Relaxed structures from a DFT study of As on Si's site next to Ga on Si's site in Si (Fd-3m)

They can include metastable forms, forms that only their symmetry keeps from distorting, and reference structures, such as a clean host or a free molecule. Many lattices were held, and may come from another functional. Learned potentials proposed many of the starting structures, and made any amorphous part.

A supercell with the defect (1 As, 1 Ga and 214 Si atoms), relaxed in r2SCAN:
216
Lattice="16.3327 0 0 0 0 16.3327 0 -16.3327 0" pbc="T T T"
Si 0.681 -15.652 0.683
Si 6.124 -15.652 0.68
Si 11.568 -15.652 0.682
Si 3.404 -12.929 0.681
Si 8.846 -12.93 0.681
Si 14.291 -12.93 0.682
Si 0.681 -10.209 0.679
Si 6.125 -10.208 0.681
Si 11.569 -10.208 0.681
Si 3.403 -7.486 0.682
Si 8.846 -7.486 0.681
Si 14.29 -7.485 0.679
Si 0.68 -4.764 0.682
Si 6.125 -4.765 0.682
Si 11.568 -4.765 0.681
Si 3.403 -2.042 0.682
Si 8.847 -2.042 0.68
Si 14.29 -2.043 0.683
Si 4.764 -14.291 2.041
Si 10.208 -14.291 2.042
Si 15.652 -14.29 2.042
Si 2.043 -11.564 2.038
Si 7.486 -11.568 2.041
Si 12.93 -11.569 2.042
Si 15.652 -8.85 2.037
Si 4.765 -8.846 2.042
Si 10.208 -8.847 2.041
Si 2.043 -6.125 2.042
Si 7.486 -6.125 2.042
Si 12.93 -6.125 2.041
Si 4.764 -3.403 2.042
Si 10.204 -3.403 2.038
Si 15.653 -3.403 2.043
Si 2.042 -0.681 2.043
Si 7.489 -0.68 2.038
Si 12.93 -0.68 2.042
Si 3.404 -15.652 3.402
Si 8.848 -15.652 3.404
Si 14.293 -15.655 3.404
Si 0.682 -12.922 3.394
Si 6.125 -12.93 3.402
Si 11.569 -12.931 3.403
Si 3.403 -10.207 3.402
Si 8.846 -10.208 3.403
Si 14.29 -10.209 3.403
Si 0.68 -7.493 3.396
Si 6.124 -7.485 3.404
Si 11.569 -7.486 3.402
Si 3.4 -4.761 3.406
Si 8.846 -4.765 3.403
Si 14.29 -4.766 3.402
Si 0.681 -2.043 3.404
Si 6.131 -2.041 3.396
Si 11.56 -2.043 3.394
Si 2.041 -14.277 4.749
Si 12.916 -3.402 4.749
Si 7.487 -14.291 4.763
Si 12.932 -14.292 4.763
Si 4.765 -11.567 4.762
Si 10.209 -11.569 4.763
Si 15.654 -11.57 4.764
Si 2.043 -8.845 4.763
Si 7.486 -8.846 4.763
Si 12.93 -8.847 4.763
Si 4.763 -6.123 4.764
Si 10.207 -6.125 4.762
Si 15.655 -6.135 4.752
Si 2.04 -3.401 4.77
Si 7.485 -3.403 4.763
Si 4.774 -0.683 4.753
Si 10.209 -0.681 4.764
Si 15.654 -0.682 4.766
Si 6.125 -15.652 6.123
Si 11.572 -15.651 6.128
Si 0.698 -15.644 6.106
Si 3.405 -12.929 6.122
Si 8.847 -12.929 6.124
Si 14.29 -12.933 6.128
Si 0.681 -10.207 6.124
Si 6.125 -10.207 6.124
Si 11.568 -10.208 6.123
Si 3.4 -7.482 6.127
Si 8.846 -7.486 6.124
Si 14.29 -7.486 6.123
Si 0.666 -4.772 6.116
Si 6.121 -4.761 6.128
Si 11.568 -4.766 6.122
Si 14.282 -2.059 6.106
Si 3.41 -2.029 6.117
Si 8.845 -2.042 6.125
Si 4.779 -14.276 7.486
Si 10.207 -14.291 7.485
Si 15.67 -14.293 7.479
Si 2.045 -11.566 7.482
Si 7.49 -11.564 7.484
Si 12.931 -11.567 7.485
Si 4.765 -8.845 7.484
Si 10.204 -8.85 7.485
Si 15.653 -8.845 7.484
Si 2.041 -6.117 7.487
Si 7.485 -6.125 7.485
Si 12.916 -6.138 7.486
Si 4.757 -3.401 7.487
Si 10.207 -3.405 7.483
Si 15.616 -3.428 7.458
Si 7.484 -0.681 7.485
Si 12.933 -0.697 7.48
Si 2.069 -0.642 7.458
Si 8.844 -15.652 8.846
Si 3.422 -15.644 8.829
Si 14.256 -15.615 8.834
Si 0.681 -12.924 8.846
Si 6.133 -12.922 8.845
Si 11.563 -12.924 8.843
Si 3.403 -10.207 8.847
Si 8.848 -10.209 8.846
Si 14.291 -10.205 8.846
Si 0.682 -7.484 8.846
Si 6.131 -7.493 8.847
Si 11.561 -7.494 8.845
Si 8.846 -4.764 8.847
Si 14.284 -4.782 8.829
Ga 0.745 -2.106 8.783
Si 6.123 -2.043 8.846
Si 11.564 -2.042 8.847
Si 3.411 -4.772 8.861
Si 2.049 -14.293 10.189
Si 7.486 -14.29 10.208
Si 12.914 -14.274 10.219
Si 4.763 -11.57 10.206
Si 10.207 -11.567 10.209
Si 15.653 -11.564 10.207
Si 7.49 -8.85 10.207
Si 2.043 -8.845 10.207
Si 12.93 -8.845 10.207
Si 4.775 -6.135 10.205
Si 10.21 -6.124 10.206
Si 15.654 -6.122 10.206
Si 2.07 -3.428 10.245
Si 7.484 -3.403 10.207
Si 12.934 -3.408 10.19
Si 4.762 -0.682 10.206
Si 10.204 -0.681 10.207
As 15.64 -0.668 10.22
Si 6.123 -15.655 11.566
Si 11.56 -15.651 11.57
Si 0.694 -15.615 11.604
Si 3.4 -12.933 11.57
Si 8.845 -12.93 11.569
Si 14.29 -12.921 11.57
Si 0.682 -10.205 11.569
Si 6.124 -10.209 11.57
Si 11.569 -10.206 11.569
Si 3.404 -7.486 11.57
Si 8.848 -7.485 11.57
Si 14.294 -7.484 11.566
Si 0.698 -4.782 11.576
Si 6.125 -4.766 11.57
Si 11.572 -4.761 11.57
Si 3.422 -2.059 11.578
Si 14.254 -2.055 11.606
Si 8.844 -2.043 11.57
Si 4.765 -14.292 12.928
Si 10.205 -14.288 12.933
Si 15.641 -14.274 12.946
Si 2.042 -11.567 12.929
Si 7.486 -11.569 12.93
Si 12.927 -11.565 12.933
Si 4.765 -8.847 12.93
Si 10.209 -8.846 12.93
Si 15.652 -8.846 12.93
Si 2.041 -6.138 12.944
Si 7.487 -6.125 12.93
Si 12.932 -6.125 12.928
Si 4.779 -3.402 12.944
Si 10.206 -3.403 12.929
Si 15.67 -3.408 12.926
Si 2.048 -0.697 12.927
Si 7.485 -0.68 12.93
Si 12.913 -0.669 12.947
Si 3.399 -15.651 14.288
Si 8.845 -15.652 14.292
Si 14.29 -15.651 14.3
Si 0.684 -12.924 14.297
Si 6.124 -12.931 14.291
Si 11.568 -12.929 14.292
Si 3.404 -10.208 14.292
Si 8.846 -10.208 14.291
Si 14.291 -10.206 14.291
Si 0.682 -7.494 14.299
Si 6.125 -7.486 14.291
Si 11.569 -7.485 14.291
Si 3.405 -4.766 14.292
Si 8.847 -4.765 14.292
Si 14.29 -4.761 14.288
Si 0.681 -2.042 14.296
Si 6.133 -2.043 14.3
Si 11.562 -2.046 14.298
Si 2.042 -14.291 15.653
Si 7.485 -14.29 15.652
Si 12.927 -14.288 15.655
Si 4.765 -11.569 15.651
Si 10.207 -11.568 15.653
Si 15.651 -11.567 15.653
Si 2.043 -8.85 15.656
Si 7.486 -8.847 15.652
Si 12.93 -8.846 15.652
Si 4.765 -6.125 15.653
Si 10.209 -6.125 15.651
Si 15.654 -6.123 15.65
Si 2.045 -3.405 15.653
Si 7.49 -3.403 15.656
Si 12.931 -3.403 15.653
Si 4.763 -0.681 15.651
Si 10.206 -0.679 15.654
Si 15.653 -0.681 15.656
